Relaxed crystal structures

Be2SeS (R3m), relaxed in r2SCAN:
{"group": "R3m", "cell": {"a": 3.548, "c": 17.378}, "sites": [["Be", "3a", 0, 0, 0], ["Be", "3a", 0, 0, 0.5077], ["S", "3a", 0, 0, 0.6287], ["Se", "3a", 0, 0, 0.1287]]}

Be2TeSe (R3m), relaxed in r2SCAN:
{"group": "R3m", "cell": {"a": 3.834, "c": 18.767}, "sites": [["Be", "3a", 0, 0, 0], ["Be", "3a", 0, 0, 0.4885], ["Te", "3a", 0, 0, 0.619], ["Se", "3a", 0, 0, 0.1188]]}
